Relaxed structures from a DFT study of the aqueous cleavage of the Si-H bond of Si(OSiH3)3-H (a cluster model of silicon's native oxide) by NH2O⁻; 3 further explicit waters

They can include metastable forms and fragments. Learned potentials proposed many of the starting structures.

The reactants' complex (18 H, 1 N, 7 O and 4 Si atoms, charge -1, singlet), relaxed in B3LYP-D4 in a continuum of water:
30
pbc="F F F"
Si -0.992 -3.173 0.257
O -1.348 -1.562 0.258
Si -1.539 -0.199 1.114
O -0.27 -0.024 2.117
Si 0.606 0.898 3.166
O -1.599 1.03 0.05
Si -1.672 2.663 -0.194
H -2.785 -0.252 1.89
O 2.107 0.864 -0.075
N 2.15 -0.56 -0.025
O -0.8 0.005 -2.769
O 1.189 1.567 -2.328
O 1.181 -1.944 -2.278
H 0.436 -3.377 0.588
H -1.301 -3.714 -1.083
H -1.831 -3.854 1.275
H 0.041 0.751 4.528
H 2.004 0.414 3.151
H 0.547 2.321 2.757
H -2.701 3.245 0.701
H -2.041 2.895 -1.607
H -0.358 3.273 0.103
H 1.59 -0.834 0.787
H 3.116 -0.81 0.21
H -1.29 0.037 -1.933
H -0.013 0.658 -2.617
H 1.858 1.413 -3.009
H 1.74 1.115 -1.018
H 1.555 -1.467 -1.488
H 0.417 -1.379 -2.528

The products' complex (18 H, 1 N, 7 O and 4 Si atoms, charge -1, singlet), relaxed in B3LYP-D4 in a continuum of water:
30
pbc="F F F"
Si -2.502 -1.012 0.039
O -1.022 -0.485 -0.44
Si 0.156 0.38 0.395
O 0.029 2.052 0.27
Si -0.83 3.125 1.171
O -0.815 0.365 1.86
Si -0.654 -0.146 3.393
H 0.031 -3.004 -0.571
O 1.211 0.34 -1.067
N 0.681 0.875 -2.274
O 1.419 -0.358 1.226
O 2.496 -0.124 -4.106
O 2.642 -1.841 -1.739
H -3.089 -1.721 -1.128
H -3.411 0.103 0.402
H -2.434 -1.973 1.167
H -0.594 4.461 0.564
H -2.289 2.858 1.136
H -0.376 3.18 2.582
H -1.921 0.15 4.115
H 0.449 0.546 4.114
H -0.411 -1.611 3.487
H -0.255 0.468 -2.389
H 1.816 0.33 -3.53
H 2.215 -0.52 0.7
H 0.054 -3.764 -0.57
H 2.754 -0.88 -3.546
H 2.046 -2.603 -1.677
H 0.528 1.876 -2.108
H 2.08 -1.064 -1.473

An intermediate (18 H, 1 N, 7 O and 4 Si atoms, charge -1, singlet), relaxed in B3LYP-D4 in a continuum of water:
30
pbc="F F F"
Si 0.969 3.304 -0.042
O 0.893 1.734 -0.524
Si -0.252 0.54 -0.225
O -1.257 1.669 0.704
Si -2.803 2.164 0.642
O 0.06 -0.378 1.166
Si -0.262 -0.009 2.744
H -1.382 0.223 -1.144
O 0.655 -0.63 -1.243
N 2.021 -0.905 -0.937
O -0.367 -2.959 -2.027
O -0.051 -3.203 0.787
O 2.512 -3.024 -2.64
H 1.052 3.446 1.432
H 2.217 3.859 -0.628
H -0.171 4.11 -0.546
H -3.041 3.143 1.734
H -3.124 2.826 -0.654
H -3.76 1.035 0.813
H 0.343 -1.107 3.541
H -1.714 0.023 3.038
H 0.362 1.268 3.162
H 2.058 -1.156 0.058
H 1.584 -3.305 -2.72
H -1.255 -2.854 -2.399
H -0.059 -2.037 -1.798
H 0.034 -2.235 0.915
H -0.227 -3.285 -0.173
H 2.523 -0.014 -1.018
H 2.441 -2.242 -2.019

An intermediate (18 H, 1 N, 7 O and 4 Si atoms, charge -1, singlet), relaxed in B3LYP-D4 in a continuum of water:
30
pbc="F F F"
Si 2.252 1.611 -1.835
O 1.618 0.513 -0.794
Si 0.08 -0.144 -0.574
O 0.689 -1.021 0.882
Si 2.037 -0.722 1.759
O -0.506 0.671 -2.083
Si -0.859 -0.004 -3.525
H -0.273 -1.466 -1.164
O -0.863 -2.959 1.793
N -1.436 -2.401 2.975
O -1.025 0.739 0.315
O -1.557 3.176 -1.799
O -1.139 0.347 3.067
H 1.595 2.936 -1.728
H 3.682 1.771 -1.465
H 2.191 1.156 -3.247
H 3.286 -1.129 1.061
H 1.946 -1.53 3.006
H 2.173 0.704 2.158
H -1.039 1.079 -4.525
H -2.116 -0.803 -3.478
H 0.222 -0.908 -4.005
H -1.258 -0.648 3.086
H -1.049 -2.93 3.763
H -0.288 -2.23 1.424
H -2.431 -2.64 2.939
H -1.798 3.277 -0.867
H -1.16 2.272 -1.851
H -1.965 0.705 3.424
H -1.009 0.579 1.286

An intermediate (18 H, 1 N, 7 O and 4 Si atoms, charge -1, singlet), relaxed in B3LYP-D4 in a continuum of water:
30
pbc="F F F"
Si -0.517 1.263 -2.43
O 0.472 0.812 -1.213
Si 0.237 -0.517 -0.077
O 0.725 -1.79 -1.191
Si -0.209 -2.976 -1.793
O -1.465 -0.671 -0.629
Si -2.843 -0.462 0.196
H -0.023 -1.494 1.088
O -0.338 0.853 1.153
N -0.122 0.524 2.479
O 1.932 -0.286 0.482
O 2 2.928 -0.336
O 2.468 1.614 2.187
H 0.214 2.319 -3.19
H -1.795 1.877 -1.984
H -0.826 0.176 -3.393
H 0.698 -4.016 -2.363
H -1.044 -3.656 -0.762
H -1.109 -2.553 -2.899
H -3.302 0.954 0.247
H -3.924 -1.239 -0.474
H -2.759 -0.95 1.603
H -0.9 0.858 3.065
H 0.775 0.941 2.807
H 2.305 -1.136 0.75
H -0.063 -0.513 2.562
H 1.471 2.151 -0.641
H 2.269 2.677 0.568
H 3.306 1.468 2.649
H 2.368 0.845 1.538
